Relaxed surfaces of Al2Cu (Fddd)

Miller indices refer to the conventional cell with roughly a = 4.8 Å, b = 8.5 Å, c = 17.0 Å. A slab's termination, or an adsorbate's site, needn't be the most stable one. Unless it was free, the lattice is the bulk crystal's, which may come from another functional.

A (001) slab (16 Al and 8 Cu atoms), relaxed in r2SCAN with the first 12 atoms held:
24
Lattice="4.8952 0 0 2.4476 4.3295 0 0 0 29.1626" pbc="T T F"
Al 1.836 1.082 6.047
Cu 4.283 1.082 6.496
Cu 5.507 3.247 6.483
Al 3.059 3.247 7.131
Al 3.068 0.356 8.56
Al 5.499 1.809 8.56
Al 3.059 3.247 9.912
Cu 1.836 1.082 10.589
Cu 5.507 3.247 10.634
Al 4.283 1.082 11.311
Al 1.836 2.513 12.658
Al 4.283 3.981 12.658
Al 4.283 1.082 14.02
Cu 1.836 1.082 14.723
Cu 3.059 3.247 14.67
Al 5.507 3.247 15.406
Al 0.621 0.355 16.739
Al 3.05 1.81 16.739
Al 5.507 3.247 18.108
Cu 4.283 1.082 18.769
Cu 3.059 3.247 18.81
Al 1.836 1.082 19.435
Al 4.344 2.527 20.875
Al 6.67 3.967 20.875

A (001) slab with H added as an adsorbate (48 Al, 24 Cu and 1 H atoms), relaxed in r2SCAN with the first 36 atoms held:
73
Lattice="7.3427 4.3295 0 -7.3427 4.3295 0 0 0 29.1626" pbc="T T F"
Al 1.836 1.082 6.047
Al -0.612 5.412 6.047
Al 4.283 5.412 6.047
Cu -0.612 1.082 6.496
Cu -4.283 3.247 6.483
Cu 0.612 3.247 6.483
Cu 5.507 3.247 6.483
Cu -3.059 5.412 6.496
Cu 1.836 5.412 6.496
Al -1.836 3.247 7.131
Al 3.059 3.247 7.131
Al 0.612 7.577 7.131
Al 0.604 1.809 8.56
Al -4.275 4.685 8.56
Al 0.62 4.685 8.56
Al 5.515 4.685 8.56
Al -1.844 6.139 8.56
Al 3.051 6.139 8.56
Al -1.836 3.247 9.912
Al 3.059 3.247 9.912
Al 0.612 7.577 9.912
Cu 1.836 1.082 10.589
Cu -4.283 3.247 10.634
Cu 0.612 3.247 10.634
Cu 5.507 3.247 10.634
Cu -0.612 5.412 10.589
Cu 4.283 5.412 10.589
Al -0.612 1.082 11.311
Al -3.059 5.412 11.311
Al 1.836 5.412 11.311
Al -3.059 2.513 12.658
Al 1.836 2.513 12.658
Al -5.507 3.981 12.658
Al -0.612 3.981 12.658
Al 4.283 3.981 12.658
Al -0.612 6.843 12.658
Al -0.61 1.091 14.02
Al -3.059 5.412 14.024
Al 1.834 5.404 14.02
Cu 1.835 1.086 14.748
Cu -1.831 3.246 14.687
Cu 3.055 3.248 14.687
Cu -0.612 5.408 14.748
Cu 4.283 5.412 14.725
Cu 0.612 7.577 14.665
Al -4.284 3.238 15.408
Al 5.508 3.256 15.408
Al 0.612 3.247 15.462
Al 0.606 0.364 16.755
Al -1.867 1.812 16.778
Al 3.04 1.812 16.774
Al -1.816 4.682 16.774
Al 3.091 4.682 16.778
Al 0.618 6.131 16.755
Al -4.28 3.231 18.101
Al 5.504 3.263 18.101
Al 0.612 3.247 18.184
Cu -0.623 1.078 18.811
Cu -3.059 5.412 18.781
Cu 1.846 5.416 18.811
Cu 0.612 7.577 18.798
Cu 3.056 3.227 18.883
Cu -1.832 3.267 18.883
Al -5.508 5.376 19.483
Al -0.611 5.448 19.483
Al 4.283 5.412 19.468
Al -0.542 2.499 20.928
Al -3.177 3.925 20.885
Al 1.765 3.996 20.928
Al -2.942 6.899 20.885
Al 1.859 6.873 20.911
Al -0.635 8.28 20.911
H -3.059 5.412 21.875

A (001) slab with H added as an adsorbate (48 Al, 24 Cu and 1 H atoms), relaxed in r2SCAN with the first 36 atoms held:
73
Lattice="7.3427 4.3295 0 -7.3427 4.3295 0 0 0 29.1626" pbc="T T F"
Al 1.836 1.082 6.047
Al -0.612 5.412 6.047
Al 4.283 5.412 6.047
Cu -0.612 1.082 6.496
Cu -4.283 3.247 6.483
Cu 0.612 3.247 6.483
Cu 5.507 3.247 6.483
Cu -3.059 5.412 6.496
Cu 1.836 5.412 6.496
Al -1.836 3.247 7.131
Al 3.059 3.247 7.131
Al 0.612 7.577 7.131
Al 0.604 1.809 8.56
Al -4.275 4.685 8.56
Al 0.62 4.685 8.56
Al 5.515 4.685 8.56
Al -1.844 6.139 8.56
Al 3.051 6.139 8.56
Al -1.836 3.247 9.912
Al 3.059 3.247 9.912
Al 0.612 7.577 9.912
Cu 1.836 1.082 10.589
Cu -4.283 3.247 10.634
Cu 0.612 3.247 10.634
Cu 5.507 3.247 10.634
Cu -0.612 5.412 10.589
Cu 4.283 5.412 10.589
Al -0.612 1.082 11.311
Al -3.059 5.412 11.311
Al 1.836 5.412 11.311
Al -3.059 2.513 12.658
Al 1.836 2.513 12.658
Al -5.507 3.981 12.658
Al -0.612 3.981 12.658
Al 4.283 3.981 12.658
Al -0.612 6.843 12.658
Al -0.612 1.083 14.013
Al -3.064 5.404 14.016
Al 1.84 5.42 14.016
Cu 3.059 3.247 14.673
Cu -1.846 3.252 14.671
Cu -0.612 5.412 14.727
Cu 0.621 7.572 14.671
Cu -5.507 5.41 14.751
Cu 4.283 5.413 14.751
Al 0.607 3.258 15.409
Al -1.832 7.567 15.41
Al -4.284 3.247 15.474
Al -1.844 1.825 16.763
Al -6.723 4.672 16.764
Al -1.827 4.705 16.774
Al 3.057 4.695 16.768
Al -4.283 6.131 16.769
Al 0.603 6.121 16.773
Al 0.604 3.256 18.105
Al -1.827 7.572 18.105
Al -4.283 3.249 18.2
Cu -0.612 1.085 18.782
Cu 3.059 3.249 18.805
Cu -1.828 3.255 18.843
Cu 0.605 7.572 18.843
Cu -3.074 5.422 18.857
Cu 1.849 5.405 18.855
Al 1.809 1.113 19.498
Al -0.612 5.414 19.463
Al 4.309 5.386 19.499
Al -0.555 2.522 20.912
Al 4.375 2.581 20.893
Al -3.09 3.935 20.931
Al 1.746 3.92 20.895
Al 6.679 3.979 20.912
Al 1.864 6.888 20.933
H 3.064 3.251 21.894

A (001) slab with N added as an adsorbate (48 Al, 24 Cu and 1 N atoms), relaxed in r2SCAN with the first 36 atoms held:
73
Lattice="7.3427 4.3295 0 -7.3427 4.3295 0 0 0 29.1626" pbc="T T F"
Al 1.836 1.082 6.047
Al -0.612 5.412 6.047
Al 4.283 5.412 6.047
Cu -0.612 1.082 6.496
Cu -4.283 3.247 6.483
Cu 0.612 3.247 6.483
Cu 5.507 3.247 6.483
Cu -3.059 5.412 6.496
Cu 1.836 5.412 6.496
Al -1.836 3.247 7.131
Al 3.059 3.247 7.131
Al 0.612 7.577 7.131
Al 0.604 1.809 8.56
Al -4.275 4.685 8.56
Al 0.62 4.685 8.56
Al 5.515 4.685 8.56
Al -1.844 6.139 8.56
Al 3.051 6.139 8.56
Al -1.836 3.247 9.912
Al 3.059 3.247 9.912
Al 0.612 7.577 9.912
Cu 1.836 1.082 10.589
Cu -4.283 3.247 10.634
Cu 0.612 3.247 10.634
Cu 5.507 3.247 10.634
Cu -0.612 5.412 10.589
Cu 4.283 5.412 10.589
Al -0.612 1.082 11.311
Al -3.059 5.412 11.311
Al 1.836 5.412 11.311
Al -3.059 2.513 12.658
Al 1.836 2.513 12.658
Al -5.507 3.981 12.658
Al -0.612 3.981 12.658
Al 4.283 3.981 12.658
Al -0.612 6.843 12.658
Al -0.606 1.089 14.024
Al -3.062 5.41 14.009
Al 1.834 5.416 14.033
Cu 1.831 1.08 14.74
Cu -1.827 3.242 14.684
Cu 3.046 3.252 14.673
Cu -0.608 5.413 14.724
Cu 0.618 7.578 14.681
Cu 4.282 5.415 14.753
Al -4.279 3.25 15.434
Al -1.836 7.573 15.396
Al 0.609 3.253 15.482
Al -1.864 4.741 16.717
Al 0.603 0.362 16.785
Al -1.863 1.814 16.801
Al 2.989 1.879 16.77
Al 3.02 4.713 16.779
Al 0.589 6.152 16.78
Al 5.492 3.294 18.086
Al -4.302 3.214 18.158
Al 0.615 3.286 18.169
Cu -3.103 5.45 18.69
Cu -1.876 3.314 18.772
Cu 0.591 7.606 18.838
Cu -0.599 1.121 18.852
Cu 3.13 3.359 18.892
Cu 1.808 5.433 18.883
Al 1.879 1.111 19.44
Al -0.682 5.459 19.432
Al 4.291 5.491 19.852
Al -3.276 4.012 20.811
N -1.479 1.04 20.895
Al -0.731 2.734 20.913
Al 1.683 3.898 20.9
Al -3.099 6.671 20.932
Al 1.756 6.905 20.978
Al -0.785 7.981 20.967

A (001) slab with N added as an adsorbate (48 Al, 24 Cu and 1 N atoms), relaxed in r2SCAN with the first 36 atoms held:
73
Lattice="7.3427 4.3295 0 -7.3427 4.3295 0 0 0 29.1626" pbc="T T F"
Al 1.836 1.082 6.047
Al -0.612 5.412 6.047
Al 4.283 5.412 6.047
Cu -0.612 1.082 6.496
Cu -4.283 3.247 6.483
Cu 0.612 3.247 6.483
Cu 5.507 3.247 6.483
Cu -3.059 5.412 6.496
Cu 1.836 5.412 6.496
Al -1.836 3.247 7.131
Al 3.059 3.247 7.131
Al 0.612 7.577 7.131
Al 0.604 1.809 8.56
Al -4.275 4.685 8.56
Al 0.62 4.685 8.56
Al 5.515 4.685 8.56
Al -1.844 6.139 8.56
Al 3.051 6.139 8.56
Al -1.836 3.247 9.912
Al 3.059 3.247 9.912
Al 0.612 7.577 9.912
Cu 1.836 1.082 10.589
Cu -4.283 3.247 10.634
Cu 0.612 3.247 10.634
Cu 5.507 3.247 10.634
Cu -0.612 5.412 10.589
Cu 4.283 5.412 10.589
Al -0.612 1.082 11.311
Al -3.059 5.412 11.311
Al 1.836 5.412 11.311
Al -3.059 2.513 12.658
Al 1.836 2.513 12.658
Al -5.507 3.981 12.658
Al -0.612 3.981 12.658
Al 4.283 3.981 12.658
Al -0.612 6.843 12.658
Al -0.61 1.082 14.031
Al -3.051 5.425 14.008
Al 1.833 5.405 14.022
Cu 3.059 3.241 14.683
Cu -1.837 3.256 14.671
Cu -5.502 5.41 14.732
Cu -0.604 5.409 14.742
Cu 0.601 7.578 14.685
Cu 4.29 5.409 14.754
Al 0.615 3.24 15.424
Al -4.284 3.262 15.412
Al -1.841 7.573 15.453
Al 0.623 0.378 16.784
Al -1.813 1.833 16.761
Al 3.045 1.828 16.794
Al -1.836 4.713 16.775
Al 3.066 4.677 16.772
Al 0.6 6.147 16.784
Al -4.246 3.237 18.106
Al 0.645 3.258 18.117
Al -1.804 7.55 18.215
Cu -0.697 1.034 18.827
Cu -1.785 3.248 18.817
Cu -3.078 5.386 18.833
Cu 1.866 5.409 18.798
Cu 0.682 7.594 18.85
Cu 3.163 3.319 18.88
Al 1.819 1.143 19.428
Al -0.575 5.391 19.502
Al 4.228 5.579 19.959
Al -0.411 2.438 20.854
Al 1.792 3.848 20.873
Al -2.923 6.785 20.944
Al -2.874 3.99 20.982
Al 1.756 6.679 21.024
Al -0.557 8.216 20.958
N -3.773 2.424 21.271

A (001) slab (48 Al and 24 Cu atoms), relaxed in r2SCAN with the first 36 atoms held:
72
Lattice="7.3427 4.3295 0 -7.3427 4.3295 0 0 0 29.1626" pbc="T T F"
Al 1.836 1.082 6.047
Al -0.612 5.412 6.047
Al 4.283 5.412 6.047
Cu -0.612 1.082 6.496
Cu -4.283 3.247 6.483
Cu 0.612 3.247 6.483
Cu 5.507 3.247 6.483
Cu -3.059 5.412 6.496
Cu 1.836 5.412 6.496
Al -1.836 3.247 7.131
Al 3.059 3.247 7.131
Al 0.612 7.577 7.131
Al 0.604 1.809 8.56
Al -4.275 4.685 8.56
Al 0.62 4.685 8.56
Al 5.515 4.685 8.56
Al -1.844 6.139 8.56
Al 3.051 6.139 8.56
Al -1.836 3.247 9.912
Al 3.059 3.247 9.912
Al 0.612 7.577 9.912
Cu 1.836 1.082 10.589
Cu -4.283 3.247 10.634
Cu 0.612 3.247 10.634
Cu 5.507 3.247 10.634
Cu -0.612 5.412 10.589
Cu 4.283 5.412 10.589
Al -0.612 1.082 11.311
Al -3.059 5.412 11.311
Al 1.836 5.412 11.311
Al -3.059 2.513 12.658
Al 1.836 2.513 12.658
Al -5.507 3.981 12.658
Al -0.612 3.981 12.658
Al 4.283 3.981 12.658
Al -0.612 6.843 12.658
Al -0.611 1.082 14.019
Al -3.059 5.412 14.019
Al 1.836 5.412 14.019
Cu -1.835 3.248 14.675
Cu 3.06 3.247 14.675
Cu -5.506 5.412 14.74
Cu -0.612 5.412 14.74
Cu 4.284 5.412 14.74
Cu 0.612 7.577 14.676
Al -4.282 3.247 15.431
Al 0.613 3.248 15.428
Al 5.507 3.248 15.431
Al -1.846 1.808 16.764
Al 3.049 1.81 16.765
Al -6.717 4.689 16.765
Al -1.822 4.689 16.765
Al 3.072 4.689 16.764
Al 0.601 6.138 16.765
Al 5.509 3.25 18.156
Al -4.282 3.251 18.156
Al 0.614 3.25 18.154
Cu -0.61 1.087 18.799
Cu -1.833 3.25 18.825
Cu 3.061 3.251 18.827
Cu -3.057 5.416 18.798
Cu 1.837 5.415 18.798
Cu 0.613 7.58 18.827
Al 1.837 1.087 19.528
Al -0.609 5.414 19.529
Al 4.285 5.416 19.519
Al -0.555 2.544 20.901
Al -3.109 3.964 20.899
Al 1.784 3.963 20.903
Al 6.679 3.963 20.901
Al -3.003 6.87 20.899
Al 1.894 6.873 20.898
